Relaxed structures: amorphous Ge48Se40Te12

A learned potential made each cell by melting and quenching, and DFT then relaxed it at 0 K.

A cell of the glass, with its volume free (Ge48Se40Te12), relaxed in r2SCAN+rVV10:
100
Lattice="14.0434 0 0 0 14.0434 0 0 0 14.0434" pbc="T T T"
Ge 7.703 10.271 0.048
Se 10.425 5.116 0.06
Te 10.217 12.029 0.269
Ge 9.138 0.32 0.701
Ge 12.553 5.782 0.761
Ge 0.923 8.624 0.841
Se 0.589 13.686 0.794
Ge 1.561 4.957 0.873
Te 6.679 0.093 1.523
Ge 13.212 11.772 1.484
Te 6.326 4.339 1.591
Te 12.318 8.077 1.973
Ge 5.953 7.848 2.052
Se 13.631 4.174 2.152
Se 2.412 6.821 2.215
Se 8.213 8.939 2.242
Se 10.762 1.009 2.259
Ge 3.313 11.914 2.313
Ge 9.667 3.183 2.584
Se 5.061 10.187 2.763
Ge 7.283 2.29 2.941
Te 1.203 10.384 2.892
Se 2.222 2.313 3.033
Ge 4.093 0.573 3.402
Ge 7.809 11.201 3.666
Ge 4.029 4.084 3.953
Ge 13.294 7.078 4.215
Se 10.343 11.462 4.206
Se 13.192 0.527 4.273
Ge 1.435 5.792 4.321
Te 5.59 6.874 4.544
Se 5.583 2.2 4.698
Ge 1.243 1.358 5.025
Ge 10.383 3.411 4.991
Se 9.738 7.17 5.101
Ge 4.738 9.426 5.197
Ge 11.608 5.634 5.34
Se 2.797 13.665 5.338
Te 13.005 9.301 5.64
Se 7.646 13.828 5.736
Ge 11.432 1.185 5.805
Ge 9.927 13.134 5.841
Se 7.123 10.057 5.936
Se 8.276 3.79 6.091
Se 2.161 7.464 6.248
Ge 3.393 3.793 6.472
Ge 7.809 6.198 6.54
Ge 10.328 9.242 6.452
Se 1.086 3.02 6.726
Ge 6.305 12.187 6.936
Se 12.701 5.878 7.547
Te 1.891 11.013 7.722
Se 4.908 2.506 7.835
Ge 3.057 5.824 7.838
Ge 0.224 8.086 7.777
Se 12.581 1.187 7.924
Se 10.269 12.158 8.046
Ge 10.877 7.427 8.274
Ge 3.806 12.998 8.346
Ge 10.489 3.584 8.39
Te 5.375 6.591 8.828
Se 8.941 1.707 9.038
Se 9.148 5.835 8.958
Ge 10.739 0.229 9.077
Ge 3.766 9.551 9.124
Ge 7.25 11.571 9.266
Ge 13.97 12.136 9.355
Se 8.175 9.315 9.478
Se 1.514 0.099 9.583
Te 1.413 5.825 9.83
Ge 3.742 2.91 9.865
Ge 1.132 3.086 9.862
Se 4.909 11.497 10.209
Se 11.803 8.172 10.486
Te 11.945 3.893 10.803
Ge 5.034 4.86 10.764
Ge 9.899 9.592 11.101
Se 4.715 1.13 11.211
Se 7.917 12.846 11.2
Se 11.753 13.683 11.171
Te 2.186 9.077 11.335
Ge 10.303 5.997 11.403
Se 7.257 4.471 11.553
Ge 0.636 11.169 11.65
Ge 10.085 12.04 11.701
Ge 2.476 0.563 11.751
Se 1.398 2.616 12.456
Se 5.818 8.903 12.553
Se 3.983 5.833 12.787
Se 9.086 1.867 12.896
Ge 1.856 12.704 13.131
Se 0.187 6.015 13.161
Se 9.37 8.608 13.179
Ge 6.639 2.743 13.342
Ge 11.407 2.866 13.33
Se 13.142 10.384 13.323
Ge 6.395 6.679 13.546
Ge 3.618 9.205 13.662
Ge 3.452 3.514 13.892
Se 3.939 11.745 13.892

A cell of the glass, with its volume free (Ge48Se40Te12), relaxed in r2SCAN+rVV10:
100
Lattice="14.0184 0 0 0 14.0184 0 0 0 14.0184" pbc="T T T"
Ge 10.985 4.108 0.171
Se 13.946 5.826 0.564
Ge 13.513 3.422 0.666
Ge 7.365 6.449 0.748
Te 9.944 6.837 0.652
Ge 3.709 0.259 0.828
Ge 6.184 2.924 0.779
Se 6.315 8.601 0.781
Se 4.512 11.828 0.894
Se 3.8 4.068 0.996
Se 2.485 8.564 1.214
Se 11.792 0.268 1.406
Ge 2.086 11.14 1.409
Te 8.027 12.767 1.405
Ge 9.519 0.962 1.505
Ge 4.557 7.909 2.311
Te 13.158 9.562 2.4
Ge 1.469 5.545 2.46
Ge 10.581 11.662 2.491
Se 10.933 3.944 2.681
Se 5.003 1.186 2.896
Te 0.919 2.872 2.939
Te 7.028 5.048 2.899
Ge 4.222 5.43 3.119
Ge 9.936 6.127 3.305
Ge 7 0.057 3.472
Ge 12.248 7.316 3.621
Se 8.745 1.699 3.661
Te 8.844 9.652 3.684
Ge 12.202 0.956 3.789
Se 2.688 11.321 3.805
Ge 4.364 9.644 4.048
Se 0.349 13.729 4.054
Ge 12.898 3.824 4.545
Se 0.164 6.129 4.557
Se 10.834 12.951 4.711
Ge 6.601 10.561 4.837
Ge 13.782 9.975 4.917
Ge 4.938 3.649 5.157
Ge 13.082 12.254 5.351
Se 6.806 12.845 5.518
Se 3.421 8.212 5.743
Se 12.103 8.427 5.855
Se 5.691 5.815 6.231
Ge 9.603 8.974 6.274
Se 3.233 13.709 6.448
Se 9.663 5.091 6.466
Ge 1.736 9.736 6.453
Se 6.578 2.21 6.581
Se 2.926 3.307 6.647
Ge 13.791 2.662 6.819
Se 6.818 9.339 6.892
Ge 1.064 0.492 7.246
Se 11.58 1.619 7.407
Se 10.252 11.054 7.376
Ge 2.999 11.618 7.571
Se 13.603 12.626 7.656
Ge 7.105 4.417 7.802
Ge 3.689 5.405 7.963
Ge 10.365 6.979 7.975
Ge 10.592 3.617 8.134
Ge 4.641 1.884 8.234
Ge 5.189 10.498 8.232
Se 0.739 8.562 8.313
Se 12.033 5.246 9.166
Ge 0.262 3.121 9.289
Ge 9.075 10.99 9.408
Te 6.983 0.344 9.643
Se 1.75 1.059 9.613
Se 5.183 4.088 9.582
Te 4.67 8.355 9.704
Ge 6.705 11.824 9.701
Se 9.14 3.212 9.971
Se 8.594 6.95 9.979
Ge 2.213 9.221 10.034
Te 1.443 5.217 10.25
Te 2.565 11.847 10.231
Ge 12.896 11.515 10.517
Se 10.504 12.653 10.496
Se 12.047 8.553 10.612
Ge 9.728 8.986 10.694
Ge 10.243 5.169 11.079
Ge 14.007 13.941 11.075
Te 12.725 2.324 11.323
Ge 3.152 3.622 11.509
Se 1.366 8.376 12.036
Se 6.453 11.355 12.073
Ge 7.243 13.939 12.402
Ge 4.054 10.919 12.637
Te 6.625 5.06 12.689
Ge 1.021 2.595 12.839
Se 5.126 1.146 12.95
Ge 3.983 5.529 13.006
Ge 3.689 8.292 13.041
Se 9.513 9.738 13.003
Ge 10.431 12.14 13.007
Ge 12.055 8.982 13.135
Se 12.847 11.415 13.088
Se 1.109 0.157 13.21
Se 9.096 2.375 13.69

A cell of the glass, with its volume free (Ge48Se40Te12), relaxed in r2SCAN+rVV10:
100
Lattice="13.9172 0 0 0 13.9172 0 0 0 13.9172" pbc="T T T"
Se 9.234 12.593 0.012
Se 11.203 2.753 0.326
Se 4.004 2.724 0.387
Se 3.008 12.459 0.434
Ge 13.295 4.089 0.747
Ge 8.058 9.464 0.756
Ge 6.413 3.789 0.918
Ge 1.741 10.462 0.861
Ge 7.269 7.22 1.363
Ge 5.326 13.692 1.511
Te 9.077 5.437 1.62
Se 1.925 5.641 1.668
Te 12.07 8.982 1.842
Se 7.782 0.929 1.895
Ge 3.341 7.57 1.938
Se 0.832 1.412 2.158
Ge 2.92 2.857 2.718
Se 5.718 11.525 2.805
Ge 8.243 10.839 2.945
Te 11.502 13.224 2.942
Ge 2.032 13.258 2.99
Ge 5.545 7.163 3.106
Ge 8.911 13.224 3.233
Ge 13.87 7.471 3.269
Te 2.164 9.574 3.345
Se 12.138 5.298 3.352
Ge 10.913 10.707 3.475
Se 4.145 0.658 3.585
Se 4.977 4.987 3.778
Ge 7.528 2.086 4.162
Ge 9.725 5.259 4.344
Se 9.978 2.427 4.363
Se 9.688 7.888 4.487
Ge 5.711 12.287 5.204
Ge 13.105 4.643 5.438
Ge 5.915 8.138 5.377
Se 7.803 13.799 5.393
Ge 6.729 4.364 5.462
Se 1.425 5.429 5.511
Te 7.563 10.228 5.514
Se 13.42 8.398 5.61
Ge 12.238 10.555 5.598
Se 13.298 2.291 5.688
Se 1.327 13.474 5.898
Ge 2.037 3.039 6.086
Ge 11.135 7.784 6.308
Ge 10.914 2.381 6.662
Se 4.952 3.028 6.654
Se 3.953 8.434 6.677
Ge 3.114 11.881 6.806
Se 6.985 6.544 6.866
Ge 13.672 12.033 6.979
Te 11.229 5.339 7.274
Se 10.494 13.803 7.291
Se 10.941 9.839 7.545
Se 1.247 10.428 8.035
Ge 4.861 6.908 8.393
Ge 4.282 4.409 8.482
Se 8.491 3.183 8.584
Se 6.711 11.664 8.621
Se 1.991 3.59 8.669
Te 3.493 13.898 8.668
Ge 8.206 8.579 8.85
Ge 12.214 12.983 8.765
Ge 0.546 5.718 8.859
Ge 8.511 0.694 8.984
Se 13.57 0.883 9.525
Se 9.874 7.06 9.791
Te 2.437 7.39 9.834
Ge 5.034 12.41 10.123
Ge 8.417 10.798 10.181
Se 6.212 7.821 10.31
Ge 1.479 11.305 10.355
Ge 7.359 4.088 10.514
Ge 10.606 12.088 10.511
Se 5.004 3.541 10.566
Se 11.483 3.682 10.568
Ge 1.581 13.823 10.762
Se 3.715 10.551 10.86
Se 9.997 0.466 11.046
Ge 13.46 4.95 11.183
Ge 8.115 6.4 11.351
Te 13.83 9.437 11.577
Se 6.059 13.72 11.814
Ge 12.17 1.647 11.915
Ge 7.567 11.896 12.302
Ge 1.546 7.206 12.441
Se 0.819 3.289 12.495
Te 7.865 2.691 12.684
Ge 10.117 4.49 12.806
Ge 10.859 11.141 12.876
Se 9.667 8.985 12.967
Te 12.422 6.355 13.232
Ge 2.866 4.795 13.345
Se 13.378 13.227 13.281
Te 5.71 6.089 13.519
Se 6.184 10.378 13.53
Ge 1.557 0.62 13.706
Se 3.239 8.744 13.705
Ge 13.213 10.828 13.863

A cell of the glass, with its volume free (Ge48Se40Te12), relaxed in r2SCAN+rVV10:
100
Lattice="14.0491 0 0 0 14.0491 0 0 0 14.0491" pbc="T T T"
Ge 3.753 5.436 0.324
Ge 6.518 12.445 0.413
Se 6.23 4.463 0.597
Ge 14.011 8.592 0.584
Ge 12.848 4.889 0.767
Ge 10.149 9.864 0.78
Ge 1.829 1.693 1.13
Ge 4.907 2.308 1.078
Se 4.123 12.915 1.449
Se 11.192 6.49 1.475
Te 11.641 11.863 1.485
Ge 2.767 10.759 1.648
Ge 7.948 1.162 1.948
Ge 9.783 2.992 1.933
Se 11.694 1.408 1.991
Ge 13.654 2.86 2.033
Se 4.871 7.799 2
Ge 6.496 9.86 1.969
Se 8.728 8.819 2.418
Se 7.951 12.881 2.489
Se 3.205 4.473 2.612
Se 0.999 12.328 2.724
Ge 7.228 4.471 2.895
Se 14 8.637 3.013
Ge 13.178 10.854 3.314
Se 6.284 2.197 3.464
Ge 4.996 5.86 3.61
Ge 3.449 9.08 3.767
Ge 4.972 13.064 3.82
Ge 1.459 5.836 4.048
Se 11.866 5.306 4.296
Te 5.731 10.474 4.445
Ge 13.251 3.355 4.47
Ge 10.435 8.361 4.565
Ge 2.557 12.524 4.613
Ge 10.649 13.352 4.828
Se 9.345 2.577 5.059
Se 8.619 6.648 5.16
Se 3.447 6.846 5.28
Se 1.543 0.501 5.437
Ge 11.575 1.648 5.414
Ge 10.026 4.765 5.646
Se 1.021 4.124 5.802
Te 12.698 11.723 5.792
Se 2.083 10.69 6.152
Se 9.33 9.829 6.324
Se 12.567 7.815 6.526
Te 8.931 13.297 6.943
Se 6.944 4.302 7.027
Se 6.019 7.961 7.227
Se 4.993 1.102 7.366
Ge 2.695 0.257 7.465
Ge 8.582 7.734 7.549
Ge 11.571 9.945 7.606
Se 5.389 11.781 7.806
Se 3.657 4.933 7.881
Se 11.649 2.304 7.956
Ge 10.754 4.608 7.985
Ge 2.964 11.892 8.026
Ge 1.848 7.309 8.344
Ge 9.466 1.212 8.499
Ge 12.263 6.498 8.476
Ge 4.056 2.848 8.825
Ge 5.847 5.81 8.767
Se 13.092 13.343 8.751
Se 1.853 1.919 8.941
Ge 7.832 3.111 8.857
Se 0.567 9.437 9.021
Ge 5.748 9.667 8.963
Se 0.192 5.766 9.576
Ge 5.899 13.871 9.627
Ge 11.173 11.979 9.676
Se 9.287 4.758 9.826
Se 7.959 10.081 9.791
Se 11.207 8.015 10.001
Ge 2.163 11.218 10.262
Ge 3.891 9.441 10.645
Te 5.929 2.758 10.728
Se 2.946 7.239 10.681
Te 9.611 0.027 10.801
Ge 0.134 12.783 10.825
Ge 0.375 7.99 11.033
Se 12.799 2.833 11.322
Te 3.926 13.285 11.377
Ge 1.49 0.759 11.818
Se 12.462 11.431 11.75
Ge 10.893 6.768 12.045
Ge 7.683 9.316 12.05
Ge 11.489 1.108 12.624
Ge 11.699 4.401 12.703
Te 8.325 6.882 12.665
Te 5.198 9.454 12.872
Te 2.815 3.201 13.011
Se 9.007 11.037 13.084
Te 9.523 3.038 13.163
Se 1.389 10.223 13.651
Se 6.761 0.938 13.849
Ge 11.67 8.194 13.898
Se 0.631 14.021 13.941
Te 0.882 6.239 13.96

A cell of the glass, with its volume free (Ge48Se40Te12), relaxed in r2SCAN+rVV10:
100
Lattice="14.0913 0 0 0 14.0913 0 0 0 14.0913" pbc="T T T"
Se 9.384 9.171 0.538
Se 13.026 10.621 0.521
Se 0.589 0.501 0.749
Ge 10.244 13.398 0.755
Se 11.845 6.326 0.999
Te 10.377 2.613 1.056
Te 6.289 3.254 1.077
Ge 3.824 2.239 1.342
Se 4.791 7.095 1.308
Se 5.889 10.855 1.664
Ge 13.968 12.47 1.748
Te 1.9 3.868 2.278
Te 1.156 7.572 2.29
Ge 6.205 5.489 2.352
Se 8.444 6.277 2.632
Se 1.88 11.713 2.7
Ge 12.607 1.748 2.811
Te 9.588 11.868 3.139
Ge 1.149 1.423 3.203
Se 12.373 13.438 3.233
Ge 7.468 10.318 3.337
Ge 12.849 7.3 3.52
Te 3.848 0.874 3.617
Ge 11.215 9.526 3.592
Ge 9.712 3.504 4.143
Ge 1.388 9.727 4.085
Ge 7.843 8 4.242
Se 3.977 9.209 4.408
Te 4.955 5.13 4.649
Ge 7.104 13.873 4.56
Se 11.14 5.444 4.927
Se 12.812 10.76 5.031
Se 11.583 1.933 5.12
Se 6.619 11.472 5.3
Ge 2.92 2.824 5.773
Se 0.031 6.986 5.824
Te 9.749 8.837 5.774
Ge 13.065 3.942 5.914
Ge 6.787 6.574 5.947
Ge 3.485 7.309 6.004
Se 8.113 3.216 6.092
Se 9.062 13.68 6.213
Se 3.48 13.017 6.389
Ge 4.57 10.45 6.516
Ge 5.563 0.117 6.629
Ge 13.533 9.132 6.613
Se 1.02 1.574 6.717
Ge 9.911 1.754 7.305
Ge 8.5 5.299 7.302
Ge 10.924 6.257 7.334
Se 1.506 10.107 7.321
Se 5.564 7.953 7.438
Se 4.83 2.251 7.529
Se 11.937 3.941 8.138
Ge 7.522 13.399 8.099
Ge 1.931 13.9 8.143
Se 2.029 4.898 8.298
Se 11.977 14.088 8.513
Se 12.324 9.258 8.647
Ge 2.763 7.202 8.804
Se 7.976 11.14 8.826
Se 7.358 4.388 9.228
Ge 13.924 12.685 9.224
Ge 3.49 1.341 9.404
Ge 0.368 10.081 9.515
Se 8.438 1.031 9.597
Te 3.662 11.474 9.81
Se 8.624 7.967 9.916
Ge 13.323 5.053 10.038
Ge 2.47 3.48 10.153
Ge 10.416 13.863 10.261
Ge 6.965 6.377 10.422
Ge 4.474 6.506 10.534
Se 1.06 7.877 10.586
Ge 9.24 11.774 10.744
Se 0.269 2.901 10.909
Se 5.171 0.933 11.107
Se 11.018 10.354 11.49
Se 0.33 13.26 11.543
Te 10.975 4.629 11.603
Ge 1.603 11.232 11.565
Ge 5.056 12.671 11.631
Se 4.053 4.433 11.703
Se 4.467 8.506 11.971
Ge 9.839 7.406 12.095
Se 11.203 0.65 12.313
Ge 7.379 12.023 12.381
Ge 9.174 2.029 12.718
Ge 1.857 8.845 12.747
Se 7.594 6.068 12.825
Se 1.054 5.793 13.05
Ge 2.658 0.918 13.34
Ge 6.131 7.866 13.602
Ge 0.627 3.508 13.693
Ge 10.749 11.093 13.823
Te 3.612 12.504 13.796
Ge 12.206 4.197 13.932
Ge 7.262 10.051 13.961
Ge 13.787 7.55 14.067
Te 7.664 13.986 14.084

A cell of the glass, with its volume free (Ge48Se40Te12), relaxed in r2SCAN+rVV10:
100
Lattice="14.1995 0 0 0 14.1995 0 0 0 14.1995" pbc="T T T"
Se 7.21 10.492 0.003
Se 0.362 13.643 0.119
Ge 7.741 6.21 0.195
Te 3.95 1.843 0.557
Ge 13.889 1.776 0.55
Ge 11.427 1.761 0.829
Se 10.952 12.067 0.773
Se 4.148 8.514 0.967
Se 7.737 0.088 1.05
Se 3.625 12.325 1.124
Ge 5.327 10.56 1.349
Ge 13.742 7.919 1.542
Se 0.47 10.122 1.683
Ge 10.019 14.096 1.704
Se 11.256 3.883 1.886
Se 1.136 6.17 1.936
Ge 4.06 4.868 2.402
Se 0.417 1.9 2.839
Te 6.586 3.958 2.808
Se 12.097 7.069 3.023
Ge 4.641 7.337 3.019
Ge 5.051 13.475 2.986
Te 7.175 8.045 3.512
Ge 12.955 3.443 3.567
Se 10.967 10.166 3.663
Se 5.465 11.091 3.667
Ge 13.97 5.738 3.877
Ge 8.622 11.259 3.851
Se 9.858 13.612 4.04
Ge 12.123 12.348 4.198
Ge 9.281 2.749 4.478
Ge 7.349 5.705 4.583
Te 2.789 4.108 4.745
Te 3.011 8.395 4.839
Se 3.115 13.627 4.795
Se 9.453 5.083 5.371
Te 11.793 2.122 5.531
Ge 11.094 8.455 5.491
Ge 5.801 2.804 5.653
Ge 3.501 6.194 6.13
Ge 0.038 6.899 6.124
Se 13.427 9.096 6.192
Se 8.209 11.384 6.329
Ge 4.309 0.837 6.416
Se 7.968 1.644 6.424
Ge 3.871 11.705 6.42
Ge 5.88 6.074 6.554
Se 12.026 12.087 6.768
Ge 0.792 13.995 6.816
Ge 10.229 10.34 6.949
Se 12.34 5.609 6.965
Ge 13.349 3.36 7.697
Se 6.413 8.073 7.693
Ge 10.94 14.151 7.704
Se 2.449 1.523 7.841
Ge 1.773 6.488 7.846
Se 5.301 13.33 7.944
Se 5.669 4.065 7.961
Se 1.857 12.053 7.973
Ge 8.19 3.498 8.148
Se 9.771 6.911 8.728
Te 13.368 0.498 8.971
Se 2.074 8.57 8.987
Se 11.455 3.49 9.403
Se 1.158 4.795 9.398
Ge 11.882 5.957 9.385
Ge 4.852 7.158 9.407
Ge 3.236 13.815 9.364
Ge 10.126 10.371 9.455
Ge 13.855 10.379 9.691
Te 10.179 12.958 10.138
Se 7.771 1.934 10.178
Ge 5.352 1.567 10.618
Se 6.824 5.931 10.623
Se 8.109 9.758 10.597
Ge 12.818 12.61 10.637
Ge 8.691 7.444 10.772
Se 11.843 9.36 10.779
Ge 14.028 6.363 10.891
Ge 12.828 2.485 11.382
Ge 2.124 8.008 11.451
Te 4.796 8.979 11.491
Se 1.715 2.049 11.552
Ge 8.855 3.801 11.603
Se 1.226 10.39 11.838
Te 5.789 13.36 11.895
Ge 1.524 13.831 11.961
Se 13.284 4.696 12.571
Te 10.398 1.64 12.653
Ge 5.17 3.06 12.733
Te 3.745 5.27 12.68
Ge 5.839 6.844 12.739
Se 9.636 6.825 12.836
Ge 12.621 12.544 13.261
Ge 8.147 12.711 13.38
Ge 3.675 13.833 13.364
Ge 1.27 3.455 13.563
Se 7.389 3.714 13.622
Se 12.739 8.178 13.606
Ge 13.76 10.317 13.661
